Relaxed structures: Cmc21 Si2N2O(010) on P41212 SiO2(101)

1 cell of Si2N2O(010) on 1 of SiO2(101), with [001] along [010]; the film is strained by +2.2% and −4.7% in the plane and +0.7% along its normal. The learned potential PET-MAD placed the film on the substrate, for up to three pairs of terminations. DFT then relaxed up to 6 Å on each side of the interface, with the rest of the substrate held and the rest of the film rigid, and the same atoms of each slab alone.

The strained slab of Cmc21 Si2N2O(010) alone (28 N, 14 O and 28 Si atoms), relaxed in r2SCAN+rVV10:
70
Lattice="4.9536 0 0 0 8.4577 0 0 0 32" pbc="T T F"
O 2.336 0.827 6.7
N 4.488 2.593 7.021
N 4.488 7.521 7.022
Si 2.963 2.206 7.284
Si 2.962 7.907 7.285
O 0.332 5.056 7.855
Si 0.305 3.476 8.206
Si 0.304 6.636 8.207
N 1.979 2.966 8.418
N 1.978 7.147 8.42
N 4.497 3.275 9.785
N 4.497 6.837 9.786
Si 2.795 3.506 9.877
Si 2.795 6.607 9.878
O 2.416 5.056 10.053
O 0.069 0.827 10.602
Si 0.318 2.369 11.025
Si 0.318 7.744 11.026
N 2.019 2.684 11.177
N 2.018 7.428 11.178
N 4.498 2.64 12.544
N 4.498 7.473 12.544
Si 2.8 2.352 12.679
Si 2.799 7.761 12.68
O 2.514 0.828 13.102
O 0.037 5.056 13.373
Si 0.323 3.532 13.796
Si 0.323 6.58 13.795
N 2.022 3.245 13.93
N 2.021 6.869 13.931
N 4.498 3.244 15.307
N 4.498 6.869 15.307
Si 2.799 3.533 15.443
Si 2.8 6.58 15.442
O 2.514 5.057 15.865
O 0.037 0.827 16.136
Si 0.323 2.351 16.558
Si 0.323 7.761 16.56
N 2.021 2.64 16.694
N 2.022 7.474 16.693
N 4.498 2.64 18.07
N 4.498 7.473 18.071
Si 2.8 2.352 18.205
Si 2.799 7.761 18.206
O 2.514 0.828 18.628
O 0.037 5.056 18.899
Si 0.323 3.532 19.323
Si 0.323 6.58 19.321
N 2.022 3.245 19.456
N 2.021 6.869 19.457
N 4.496 3.199 20.822
N 4.496 6.914 20.822
Si 2.797 3.514 20.972
Si 2.798 6.598 20.972
O 2.556 5.056 21.387
O 4.902 0.827 21.938
Si 0.319 2.378 22.12
Si 0.319 7.733 22.122
N 2.02 2.61 22.209
N 2.02 7.503 22.209
N 4.457 2.904 23.584
N 4.458 7.209 23.585
Si 2.782 2.409 23.788
Si 2.782 7.703 23.788
O 2.783 0.827 24.129
Si 0.487 3.677 24.709
Si 0.487 6.432 24.708
N 2.021 3.319 24.956
N 2.02 6.792 24.957
O 4.798 5.055 25.281

The interface (28 N, 54 O and 48 Si atoms), relaxed in r2SCAN+rVV10:
130
Lattice="4.9536 0 0 0 8.4577 0 0 0 53.76" pbc="T T F"
O 3.907 5.023 7.247
O 3.921 7.579 8.4
Si 4.208 5.911 8.462
O 0.823 5.942 9.002
O 2.117 0.856 9.213
O 4.556 1.629 9.212
Si 1.109 2.041 9.319
Si 3.637 0.254 9.448
O 1.571 3.469 9.665
O 3.326 5.465 9.824
Si 1.78 5.123 9.956
O 3.789 8.297 10.99
O 1.321 5.317 11.482
Si 3.987 0.318 12.528
O 3.653 1.9 12.53
O 0.569 0.077 12.96
Si 0.964 4.868 12.97
O 4.385 4.381 13.064
O 1.908 3.646 13.437
Si 3.441 3.158 13.53
O 3.046 7.95 13.54
O 1.174 6.131 13.95
Si 1.513 7.708 13.974
O 3.779 2.687 15.035
O 1.302 8.242 15.48
Si 3.989 3.22 16.541
O 3.651 4.797 16.566
O 0.569 2.978 16.975
Si 0.964 7.77 16.985
O 4.385 7.282 17.079
Si 3.441 6.06 17.545
O 1.908 6.547 17.452
O 3.046 2.393 17.555
O 1.174 0.575 17.965
Si 1.513 2.152 17.989
O 3.779 5.588 19.05
O 1.302 2.685 19.495
Si 3.989 6.121 20.556
O 3.651 7.698 20.581
Si 0.964 2.213 21
O 0.569 5.88 20.99
O 4.385 1.726 21.094
O 1.908 0.991 21.467
Si 3.441 0.503 21.56
O 3.046 5.295 21.571
O 1.204 3.45 21.958
Si 1.506 5.019 21.985
O 3.795 0.308 23.131
O 1.183 5.353 23.516
O 0.931 8.447 24.542
Si 4.422 0.712 24.579
Si 1.58 4.946 25.026
O 4.574 2.249 25.077
O 2.638 3.758 25.282
O 2.361 6.261 25.493
Si 1.972 7.8 25.599
O 3.378 0.112 25.659
O 0.232 4.645 25.863
Si 4.064 3.493 26.056
O 1.189 7.863 27.008
O 0.919 2.104 27.344
N 3.587 3.657 27.785
Si 1.297 0.613 28.02
Si 2.127 2.846 28.215
N 2.804 1.213 28.48
N 1.179 3.865 29.265
N 0.485 0.227 29.428
Si 4.404 3.711 29.381
Si 3.889 0.865 29.724
O 1.351 6.37 30.105
O 4.173 2.359 30.272
N 3.529 4.726 30.549
Si 1.807 4.884 30.508
Si 1.459 7.894 30.616
N 3.126 8.291 30.823
N 0.945 4.604 32.027
N 0.763 8.181 32.139
Si 4.18 4.863 32.162
Si 4.029 7.893 32.246
O 3.791 6.357 32.631
O 1.345 2.18 32.889
Si 1.63 0.66 33.324
Si 1.631 3.708 33.322
N 3.329 0.373 33.457
N 3.328 3.996 33.458
N 0.851 0.371 34.835
N 0.852 3.996 34.834
Si 4.107 0.66 34.97
Si 4.107 3.708 34.969
O 3.821 2.184 35.392
O 1.344 6.412 35.663
Si 1.63 4.889 36.087
Si 1.631 7.936 36.085
N 3.329 4.602 36.22
N 3.328 8.225 36.221
N 0.851 4.6 37.598
N 0.852 8.225 37.597
Si 4.107 4.889 37.733
Si 4.107 7.937 37.732
O 3.821 6.413 38.155
O 1.344 2.184 38.426
Si 1.63 0.66 38.85
Si 1.631 3.708 38.848
N 3.329 0.373 38.983
N 3.328 3.996 38.984
N 0.851 0.371 40.361
N 0.852 3.996 40.36
Si 4.107 0.66 40.496
Si 4.107 3.708 40.495
O 3.821 2.184 40.918
O 1.358 6.412 41.179
Si 1.63 4.887 41.612
Si 1.629 7.938 41.612
N 3.327 4.598 41.746
N 3.326 8.229 41.747
N 0.848 4.61 43.119
N 0.846 8.217 43.118
Si 4.113 4.905 43.243
Si 4.112 7.921 43.243
O 3.787 6.413 43.676
O 1.445 2.185 43.855
Si 1.587 0.658 44.405
Si 1.59 3.711 44.405
N 3.303 0.359 44.508
N 3.305 4.008 44.505
Si 4.256 0.861 45.777
Si 4.261 3.507 45.774
N 0.841 0.429 45.885
N 0.844 3.941 45.886
O 3.645 2.186 46.523

The strained slab of Cmc21 Si2N2O(010) alone (28 N, 14 O and 28 Si atoms), relaxed in r2SCAN+rVV10:
70
Lattice="4.9536 0 0 0 8.4577 0 0 0 33.6" pbc="T T F"
O 1.181 2.175 7.184
N 3.324 0.412 7.815
N 3.324 3.94 7.815
Si 1.79 0.85 7.926
Si 1.79 3.501 7.926
N 0.834 0.343 9.194
N 0.834 4.008 9.193
Si 4.072 0.647 9.292
Si 4.072 3.704 9.292
O 3.945 2.175 9.838
O 1.312 6.404 10.023
Si 1.64 4.897 10.461
Si 1.64 7.912 10.462
N 3.329 4.598 10.587
N 3.329 8.21 10.587
N 0.857 4.588 11.961
N 0.857 8.22 11.961
Si 4.111 4.878 12.096
Si 4.111 7.931 12.096
O 3.84 6.404 12.529
O 1.352 2.175 12.789
Si 1.637 0.651 13.217
Si 1.638 3.699 13.215
N 3.336 0.364 13.35
N 3.336 3.988 13.351
N 0.858 0.363 14.728
N 0.859 3.988 14.727
Si 4.114 0.652 14.863
Si 4.114 3.7 14.862
O 3.828 2.176 15.285
O 1.351 6.404 15.556
Si 1.637 4.88 15.98
Si 1.638 7.928 15.978
N 3.336 4.593 16.113
N 3.336 8.217 16.114
N 0.858 4.592 17.491
N 0.859 8.217 17.49
Si 4.114 4.881 17.626
Si 4.114 7.928 17.625
O 3.828 6.405 18.048
O 1.351 2.175 18.319
Si 1.637 0.651 18.743
Si 1.638 3.699 18.741
N 3.336 0.364 18.876
N 3.336 3.988 18.877
N 0.858 0.363 20.254
N 0.859 3.988 20.253
Si 4.114 0.652 20.389
Si 4.114 3.7 20.388
O 3.828 2.176 20.811
O 1.365 6.404 21.072
Si 1.637 4.878 21.505
Si 1.636 7.929 21.505
N 3.334 4.59 21.639
N 3.333 8.221 21.64
N 0.855 4.602 23.012
N 0.854 8.209 23.011
Si 4.12 4.897 23.136
Si 4.119 7.912 23.136
O 3.795 6.404 23.569
O 1.452 2.176 23.748
Si 1.595 0.65 24.298
Si 1.597 3.703 24.298
N 3.31 0.35 24.401
N 3.313 3.999 24.398
Si 4.263 0.853 25.67
Si 4.268 3.498 25.667
N 0.848 0.42 25.778
N 0.851 3.932 25.779
O 3.652 2.177 26.416
